Relaxed surfaces of RhTc2O6 (P-31m)

Miller indices refer to the conventional cell with roughly a = 4.7 Å, c = 4.8 Å. A slab's termination, or an adsorbate's site, needn't be the most stable one. Unless it was free, the lattice is the bulk crystal's, which may come from another functional.

A (10-11) slab (24 O, 4 Rh and 8 Tc atoms), relaxed in r2SCAN:
36
Lattice="4.7414 0 0 2.3707 6.2825 0 0 0 26.3526" pbc="T T F"
O 6.243 6.213 7.215
O 3.203 2.569 7.686
Tc 2.615 0.95 8.111
O 3.966 5.453 8.259
O 0.811 1.647 8.511
Rh 4.694 3.569 8.523
Tc 7.058 6.182 9.044
O 6.287 4.431 9.272
O 3.209 0.919 9.89
O 3.948 3.581 10.318
O 3.2 6.267 10.82
Tc 2.361 4.511 11.083
O 1.575 2.689 11.38
Rh 2.367 0.919 11.655
O 5.528 5.4 11.855
Tc 4.77 3.61 12.126
O 3.928 1.833 12.44
O 3.168 4.492 12.894
O 1.574 0.936 13.458
O 5.555 3.596 13.913
Tc 4.713 1.818 14.227
O 3.955 0.028 14.498
Rh 2.375 4.51 14.698
O 3.167 2.74 14.973
Tc 2.38 0.917 15.269
O 3.912 5.444 15.532
O 0.793 1.848 16.035
O 6.274 4.51 16.462
O 3.196 0.998 17.081
Tc 4.796 5.529 17.309
Rh 4.789 1.86 17.83
O 3.931 3.781 17.842
O 3.146 6.258 18.094
Tc 2.126 4.479 18.242
O 1.539 2.859 18.666
O 5.611 5.498 19.137

A (10-10) slab (18 O, 3 Rh and 6 Tc atoms), relaxed in r2SCAN:
27
Lattice="4.7414 0 0 0 4.7549 0 0 0 25.3899" pbc="T T F"
O 0.846 1.676 6.301
O 3.291 3.594 6.919
Tc 4.59 2.493 7.395
Rh 2.44 4.672 8.434
O 3.943 1.161 8.532
O 0.875 3.508 8.562
O 1.659 1.118 9.813
Tc 0.069 2.294 10.001
O 3.243 3.571 9.985
Tc 2.434 2.293 11.181
O 4.021 1.107 11.31
O 0.856 3.478 11.322
O 1.663 1.23 12.697
O 3.223 3.344 12.697
Rh 0.06 4.665 12.697
O 4.021 1.108 14.084
O 0.856 3.479 14.072
Tc 2.434 2.294 14.213
Tc 0.07 2.294 15.393
O 3.244 3.571 15.409
O 1.66 1.119 15.582
O 0.876 3.509 16.832
O 3.944 1.161 16.862
Rh 2.441 4.672 16.96
Tc 4.591 2.494 17.999
O 3.292 3.594 18.475
O 0.848 1.677 19.092

A (20-21) slab (36 O, 6 Rh and 12 Tc atoms), relaxed in r2SCAN:
54
Lattice="4.7414 0 0 2.3707 10.3584 0 0 0 25.3867" pbc="T T F"
O 3.771 10.311 6.876
O 3.84 1.934 7.099
O 3.084 7.521 7.456
Tc 4.888 0.797 7.775
O 3.925 4.998 7.859
Rh 4.611 8.686 7.865
O 6.223 9.76 8.402
Tc 2.5 6.141 8.466
O 5.494 7.065 8.575
O 1.615 4.453 9.014
O 0.889 1.597 9.291
Tc 4.721 5.508 9.535
O 3.922 9.184 9.68
Rh 2.378 2.843 9.846
O 3.191 6.657 10.116
Tc 7.083 10.352 10.182
O 3.937 3.888 10.338
O 3.152 1.153 10.538
O 6.311 8.734 10.959
O 5.591 6.021 11.274
Tc 4.759 9.887 11.268
O 1.567 3.315 11.578
O 0.799 0.582 11.831
Rh 2.385 7.151 11.821
Tc 4.711 4.422 12.064
O 3.978 8.356 12.322
O 3.176 5.491 12.568
O 3.936 2.721 12.819
O 5.505 10.215 13.065
Tc 2.401 3.791 13.323
Rh 4.727 1.062 13.566
O 6.313 7.631 13.556
O 5.545 4.897 13.809
O 1.521 2.192 14.112
Tc 4.724 8.684 14.118
O 3.172 9.837 14.428
O 3.96 7.06 14.848
O 3.175 4.325 15.048
Tc 2.4 8.219 15.205
O 3.922 1.556 15.27
Rh 4.734 5.37 15.541
O 5.561 9.387 15.707
Tc 2.391 2.705 15.852
O 6.223 6.616 16.096
O 5.498 3.759 16.373
O 1.618 1.148 16.811
Tc 4.613 2.072 16.92
O 3.26 8.811 16.984
O 3.187 3.215 17.527
Rh 4.872 9.885 17.521
Tc 2.224 7.416 17.612
O 4.028 0.691 17.931
O 3.273 6.279 18.288
O 5.712 8.26 18.511

A (11-20) slab (30 O, 5 Rh and 10 Tc atoms), relaxed in r2SCAN:
45
Lattice="4.7549 0 0 0 8.2124 0 0 0 25.5438" pbc="T T F"
O 1.72 0 7.219
O 1.282 2.711 7.242
O 1.282 5.501 7.242
Rh 0.14 4.106 7.986
Tc 2.28 1.54 8.16
Tc 2.28 6.672 8.16
O 3.473 0 8.801
O 3.586 2.778 8.776
O 3.586 5.434 8.776
O 1.121 1.399 9.63
O 1.189 4.106 9.645
O 1.121 6.813 9.63
Rh 4.717 0 10.362
Tc 2.402 2.758 10.434
Tc 2.402 5.455 10.434
O 3.548 1.348 11.187
O 3.592 4.106 11.204
O 3.548 6.865 11.187
O 1.213 0 11.929
O 1.212 2.759 12.007
O 1.212 5.454 12.007
Tc 2.377 1.366 12.772
Rh 0 4.106 12.772
Tc 2.377 6.846 12.772
O 3.542 2.759 13.537
O 3.542 5.454 13.537
O 3.542 0 13.615
O 1.163 4.106 14.34
O 1.207 1.348 14.357
O 1.207 6.865 14.357
Tc 2.353 2.758 15.109
Tc 2.353 5.455 15.109
Rh 0.037 0 15.182
O 3.634 1.399 15.914
O 3.566 4.106 15.899
O 3.634 6.813 15.914
O 1.282 0 16.743
O 1.169 2.778 16.768
O 1.169 5.434 16.768
Tc 2.474 1.54 17.384
Tc 2.474 6.672 17.384
Rh 4.614 4.106 17.558
O 3.035 0 18.324
O 3.473 2.711 18.302
O 3.473 5.501 18.302
